Relaxed structures: Pm-3m PbTiO3(100) on Pm-3m BaSnO3(110)

3 cells of PbTiO3(100) on 2 of BaSnO3(110), with [010] along [001]; the film is strained by +4.9% and −1.1% in the plane and −1.1% along its normal. The learned potential PET-MAD placed the film on the substrate, for up to three pairs of terminations. DFT then relaxed up to 6 Å on each side of the interface, with the rest of the substrate held and the rest of the film rigid, and the same atoms of each slab alone.

The interface (14 Ba, 87 O, 15 Pb, 14 Sn and 15 Ti atoms), relaxed in r2SCAN+rVV10:
145
Lattice="4.1233 0 0 0 11.6624 0 0 0 53.76" pbc="T T F"
O 2.063 4.471 7.325
O 2.063 10.302 7.325
Ba 0.001 5.684 8.333
Ba 0.001 11.515 8.333
O 0.001 2.621 8.477
O 0.001 8.452 8.477
Sn 2.063 2.974 8.574
Sn 2.063 8.805 8.574
O 2.062 1.304 9.773
O 2.062 7.136 9.773
O 2.058 4.23 10.145
O 2.058 10.061 10.145
O 4.123 0.017 11.404
Sn 2.061 5.826 11.408
O 4.123 5.848 11.404
Sn 2.061 11.657 11.408
Ba 4.121 2.889 11.455
Ba 4.121 8.72 11.455
O 2.062 1.458 12.877
O 2.062 4.373 12.877
O 2.062 7.289 12.877
O 2.062 10.205 12.877
Ba 0 0 14.335
O 0 2.916 14.335
Sn 2.062 2.916 14.335
Ba 0 5.831 14.335
O 0 8.747 14.335
Sn 2.062 8.747 14.335
O 2.062 1.458 15.793
O 2.062 4.373 15.793
O 2.062 7.289 15.793
O 2.062 10.205 15.793
O 0 0 17.251
Sn 2.062 0 17.251
Ba 0 2.916 17.251
O 0 5.831 17.251
Sn 2.062 5.831 17.251
Ba 0 8.747 17.251
O 2.062 1.458 18.708
O 2.062 4.373 18.708
O 2.062 7.289 18.708
O 2.062 10.205 18.708
Ba 0 0 20.166
O 0 2.916 20.166
Sn 2.062 2.916 20.166
Ba 0 5.831 20.166
O 0 8.747 20.166
Sn 2.062 8.747 20.166
O 2.062 1.458 21.624
O 2.062 4.373 21.624
O 2.062 7.289 21.624
O 2.062 10.205 21.624
Ba 0.003 2.939 23.03
O 4.122 0.017 23.072
O 0.001 5.829 23.084
Sn 2.063 5.849 23.095
Ba 4.121 8.721 23.102
Sn 2.059 11.645 23.069
O 2.066 4.331 24.459
O 2.054 10.225 24.543
O 2.066 1.324 24.644
O 2.06 7.287 24.553
O 0.012 2.751 25.853
Sn 2.076 2.896 25.867
O 4.115 8.806 25.893
Sn 2.054 8.797 26.003
Ba 4.104 11.618 26.019
Ba 0.005 5.846 26.173
O 2.084 4.27 27.276
O 2.025 7.287 27.323
O 2.09 10.344 27.463
O 2.098 1.623 28.138
Ti 1.896 11.542 28.845
Ti 1.878 3.427 28.939
O 0.096 11.529 28.929
Ti 2.214 7.096 29.124
O 0.106 3.437 29.151
O 4.063 7.312 29.236
O 2.09 5.37 29.502
O 2.148 11.375 30.767
Pb 3.98 1.445 30.936
O 2.171 3.216 30.912
Pb 4.081 5.205 30.897
O 2.047 7.823 30.907
Pb 4.061 9.184 30.906
O 2.148 5.481 32.745
Ti 1.971 3.416 32.836
Ti 1.954 7.372 32.842
O 0.101 7.469 32.819
Ti 1.963 11.235 32.847
O 0.127 11.283 32.834
O 2.209 1.536 32.931
O 0.123 3.48 32.891
O 2.202 9.384 32.919
Pb 0.014 1.564 34.778
O 2.075 3.508 34.778
Pb 0.014 5.452 34.778
O 2.075 7.395 34.778
Pb 0.014 9.339 34.778
O 2.075 11.283 34.778
O 2.075 1.564 36.721
O 0.014 3.508 36.721
Ti 2.075 3.508 36.721
O 2.075 5.452 36.721
O 0.014 7.395 36.721
Ti 2.075 7.395 36.721
O 2.075 9.339 36.721
O 0.014 11.283 36.721
Ti 2.075 11.283 36.721
Pb 0.014 1.564 38.665
O 2.075 3.508 38.665
Pb 0.014 5.452 38.665
O 2.075 7.395 38.665
Pb 0.014 9.339 38.665
O 2.075 11.283 38.665
O 2.075 1.564 40.608
O 0.014 3.508 40.608
Ti 2.075 3.508 40.608
O 2.075 5.452 40.608
O 0.014 7.395 40.608
Ti 2.075 7.395 40.608
O 2.075 9.339 40.608
O 0.014 11.283 40.608
Ti 2.075 11.283 40.608
Pb 0.279 1.565 42.509
O 1.948 3.508 42.55
Pb 0.279 5.452 42.509
O 1.948 7.396 42.55
Pb 0.279 9.339 42.509
O 1.948 11.283 42.55
O 1.889 1.564 44.516
Ti 2.247 3.51 44.544
O 4.028 3.508 44.519
O 1.889 5.451 44.516
Ti 2.247 7.398 44.544
O 4.028 7.395 44.519
O 1.889 9.339 44.516
Ti 2.247 11.285 44.544
O 4.028 11.283 44.519
Pb 0.51 1.559 46.387
O 1.886 3.506 46.399
Pb 0.51 5.447 46.387
O 1.886 7.394 46.399
Pb 0.51 9.334 46.387
O 1.886 11.281 46.399

The strained slab of Pm-3m PbTiO3(100) alone (45 O, 15 Pb and 15 Ti atoms), relaxed in r2SCAN+rVV10:
75
Lattice="4.1233 0 0 0 11.6624 0 0 0 30.72" pbc="T T F"
O 2.218 1.564 6.605
O 2.217 5.452 6.606
O 2.218 9.339 6.605
O 0.17 3.51 6.717
O 0.17 7.397 6.717
O 0.17 11.284 6.717
Ti 1.943 3.517 6.787
Ti 1.943 7.405 6.787
Ti 1.943 11.292 6.787
Pb 3.917 1.574 8.449
Pb 3.917 5.461 8.448
Pb 3.917 9.349 8.449
O 2.203 3.509 8.593
O 2.202 7.397 8.593
O 2.203 11.284 8.593
O 2.207 1.567 10.558
O 0.141 3.512 10.592
Ti 1.946 3.518 10.599
O 2.207 5.454 10.558
O 0.141 7.399 10.592
Ti 1.946 7.406 10.599
O 2.207 9.341 10.558
O 0.141 11.286 10.592
Ti 1.946 11.293 10.599
Pb 0.023 1.568 12.504
O 2.084 3.512 12.504
Pb 0.023 5.455 12.504
O 2.084 7.399 12.504
Pb 0.023 9.343 12.504
O 2.084 11.287 12.504
O 2.084 1.568 14.448
O 0.023 3.512 14.448
Ti 2.084 3.512 14.448
O 2.084 5.455 14.448
O 0.023 7.399 14.448
Ti 2.084 7.399 14.448
O 2.084 9.343 14.448
O 0.023 11.287 14.448
Ti 2.084 11.287 14.448
Pb 0.023 1.568 16.391
O 2.084 3.512 16.391
Pb 0.023 5.455 16.391
O 2.084 7.399 16.391
Pb 0.023 9.343 16.391
O 2.084 11.287 16.391
O 2.084 1.568 18.334
O 0.023 3.512 18.334
Ti 2.084 3.512 18.334
O 2.084 5.455 18.334
O 0.023 7.399 18.334
Ti 2.084 7.399 18.334
O 2.084 9.343 18.334
O 0.023 11.287 18.334
Ti 2.084 11.287 18.334
Pb 0.288 1.568 20.235
Pb 0.288 5.456 20.235
Pb 0.288 9.343 20.235
O 1.957 3.512 20.276
O 1.957 7.399 20.276
O 1.957 11.287 20.276
O 1.898 1.568 22.242
O 4.037 3.512 22.246
O 1.898 5.455 22.242
O 4.037 7.399 22.246
O 1.898 9.342 22.242
O 4.037 11.287 22.246
Ti 2.256 3.514 22.27
Ti 2.256 7.402 22.27
Ti 2.256 11.289 22.27
Pb 0.519 1.563 24.113
O 1.895 3.51 24.125
Pb 0.519 5.451 24.113
O 1.895 7.397 24.125
Pb 0.519 9.338 24.113
O 1.895 11.285 24.125

The interface (14 Ba, 87 O, 15 Pb, 14 Sn and 15 Ti atoms), relaxed in r2SCAN+rVV10:
145
Lattice="4.1233 0 0 0 11.6624 0 0 0 53.76" pbc="T T F"
O 2.063 4.471 7.007
O 2.063 10.302 7.007
Ba 0.001 5.684 8.016
Ba 0.001 11.515 8.016
O 0.001 2.621 8.159
O 0.001 8.452 8.159
Sn 2.063 2.974 8.257
Sn 2.063 8.805 8.257
O 2.062 1.304 9.455
O 2.062 7.136 9.455
O 2.058 4.23 9.828
O 2.058 10.061 9.828
O 4.123 0.017 11.087
Ba 4.121 2.889 11.137
Sn 2.061 5.826 11.091
O 4.123 5.848 11.087
Ba 4.121 8.72 11.137
Sn 2.061 11.657 11.091
O 2.062 1.458 12.56
O 2.062 4.373 12.56
O 2.062 7.289 12.56
O 2.062 10.205 12.56
Ba 0 0 14.017
O 0 2.916 14.017
Sn 2.062 2.916 14.017
Ba 0 5.831 14.017
O 0 8.747 14.017
Sn 2.062 8.747 14.017
O 2.062 1.458 15.475
O 2.062 4.373 15.475
O 2.062 7.289 15.475
O 2.062 10.205 15.475
O 0 0 16.933
Sn 2.062 0 16.933
Ba 0 2.916 16.933
O 0 5.831 16.933
Sn 2.062 5.831 16.933
Ba 0 8.747 16.933
O 2.062 1.458 18.391
O 2.062 4.373 18.391
O 2.062 7.289 18.391
O 2.062 10.205 18.391
Ba 0 0 19.848
O 0 2.916 19.848
Sn 2.062 2.916 19.848
Ba 0 5.831 19.848
O 0 8.747 19.848
Sn 2.062 8.747 19.848
O 2.062 1.458 21.306
O 2.062 4.373 21.306
O 2.062 7.289 21.306
O 2.062 10.205 21.306
Ba 0.005 2.917 22.688
O 0.002 5.867 22.729
Ba 0.001 8.72 22.733
O 0.003 0.03 22.76
Sn 2.064 5.842 22.799
Sn 2.065 11.651 22.78
O 2.066 4.218 23.991
O 2.064 10.047 24.022
O 2.073 1.262 24.433
O 2.062 7.096 24.473
Sn 2.078 2.966 25.509
O 0.016 2.719 25.642
Sn 2.062 8.806 25.585
O 4.123 8.527 25.692
Ba 0.002 11.636 25.984
Ba 0.017 5.734 26.189
O 2.058 10.315 26.834
O 2.09 4.367 26.858
O 0.31 0.925 29.026
Pb 1.936 3.36 29.109
O 0.346 5.086 29.071
O 0.381 8.927 29.197
Pb 1.951 10.79 29.21
Pb 1.829 7.128 29.283
Ti 0.038 1.152 30.859
O 0.319 3.083 30.935
O 2.348 5.028 30.932
O 2.362 1.135 31.032
Ti 0.034 5.035 30.997
O 0.38 6.954 31.015
O 2.348 8.807 31.044
Ti 0.036 8.962 31.067
O 0.301 10.842 31.143
O 0.29 5.008 32.949
O 0.321 1.167 32.981
Pb 1.986 3.032 32.986
O 0.307 8.842 33.001
Pb 2.015 10.986 33.008
Pb 2.029 7.002 33.075
Ti 0.182 1.134 34.917
O 2.244 1.134 34.917
O 0.182 3.078 34.917
Ti 0.182 5.021 34.917
O 2.244 5.021 34.917
O 0.182 6.965 34.917
Ti 0.182 8.909 34.917
O 2.244 8.909 34.917
O 0.182 10.852 34.917
O 0.182 1.134 36.86
Pb 2.244 3.078 36.86
O 0.182 5.021 36.86
Pb 2.244 6.965 36.86
O 0.182 8.909 36.86
Pb 2.244 10.852 36.86
Ti 0.182 1.134 38.803
O 2.244 1.134 38.803
O 0.182 3.078 38.803
Ti 0.182 5.021 38.803
O 2.244 5.021 38.803
O 0.182 6.965 38.803
Ti 0.182 8.909 38.803
O 2.244 8.909 38.803
O 0.182 10.852 38.803
O 0.182 1.134 40.746
Pb 2.244 3.078 40.746
O 0.182 5.021 40.746
Pb 2.244 6.965 40.746
O 0.182 8.909 40.746
Pb 2.244 10.852 40.746
Ti 0.045 1.139 42.651
O 2.365 1.133 42.656
O 0.31 3.076 42.684
Ti 0.045 5.026 42.651
O 2.365 5.021 42.656
O 0.31 6.963 42.684
Ti 0.045 8.913 42.651
O 2.365 8.908 42.656
O 0.31 10.851 42.684
O 0.3 1.133 44.654
O 0.3 5.02 44.654
O 0.3 8.907 44.654
Pb 2.006 3.075 44.797
Pb 2.006 6.963 44.797
Pb 2.006 10.85 44.797
Ti 0.033 1.13 46.462
O 2.384 1.136 46.538
Ti 0.033 5.018 46.462
O 2.384 5.024 46.538
Ti 0.033 8.905 46.462
O 2.384 8.911 46.538
O 0.304 3.08 46.656
O 0.304 6.967 46.656
O 0.304 10.854 46.656

The strained slab of Pm-3m PbTiO3(100) alone (45 O, 15 Pb and 15 Ti atoms), relaxed in r2SCAN+rVV10:
75
Lattice="4.1233 0 0 0 11.6624 0 0 0 30.72" pbc="T T F"
O 0.427 1.183 6.597
Pb 1.812 3.13 6.611
O 0.427 5.071 6.597
Pb 1.813 7.019 6.612
O 0.427 8.958 6.598
Pb 1.812 10.907 6.611
Ti 0.081 1.185 8.454
O 2.414 1.182 8.474
O 0.433 3.127 8.484
Ti 0.081 5.073 8.452
O 2.414 5.069 8.475
O 0.433 7.014 8.484
Ti 0.081 8.96 8.453
O 2.415 8.957 8.475
O 0.433 10.902 8.484
O 0.369 1.182 10.448
O 0.369 5.069 10.449
O 0.369 8.958 10.448
Pb 2.057 3.133 10.491
Pb 2.057 7.019 10.49
Pb 2.058 10.906 10.491
Ti 0.244 1.184 12.386
O 2.306 1.184 12.386
O 0.244 3.127 12.386
Ti 0.244 5.071 12.386
O 2.306 5.071 12.386
O 0.244 7.015 12.386
Ti 0.244 8.959 12.386
O 2.306 8.959 12.386
O 0.244 10.902 12.386
O 0.244 1.184 14.329
Pb 2.306 3.127 14.329
O 0.244 5.071 14.329
Pb 2.306 7.015 14.329
O 0.244 8.959 14.329
Pb 2.306 10.902 14.329
Ti 0.244 1.184 16.272
O 2.306 1.184 16.272
O 0.244 3.127 16.272
Ti 0.244 5.071 16.272
O 2.306 5.071 16.272
O 0.244 7.015 16.272
Ti 0.244 8.959 16.272
O 2.306 8.959 16.272
O 0.244 10.902 16.272
O 0.244 1.184 18.216
Pb 2.306 3.127 18.216
O 0.244 5.071 18.216
Pb 2.306 7.015 18.216
O 0.244 8.959 18.216
Pb 2.306 10.902 18.216
Ti 0.107 1.188 20.121
O 2.426 1.183 20.125
Ti 0.107 5.076 20.121
O 2.426 5.071 20.125
Ti 0.107 8.963 20.121
O 2.426 8.958 20.125
O 0.372 3.126 20.153
O 0.372 7.013 20.153
O 0.372 10.9 20.153
O 0.362 1.182 22.123
O 0.362 5.07 22.123
O 0.362 8.957 22.123
Pb 2.068 3.125 22.266
Pb 2.068 7.013 22.266
Pb 2.068 10.9 22.266
Ti 0.095 1.18 23.931
Ti 0.095 5.068 23.931
Ti 0.095 8.955 23.931
O 2.446 1.186 24.007
O 2.446 5.074 24.007
O 2.446 8.961 24.007
O 0.365 3.13 24.125
O 0.365 7.017 24.125
O 0.365 10.904 24.125
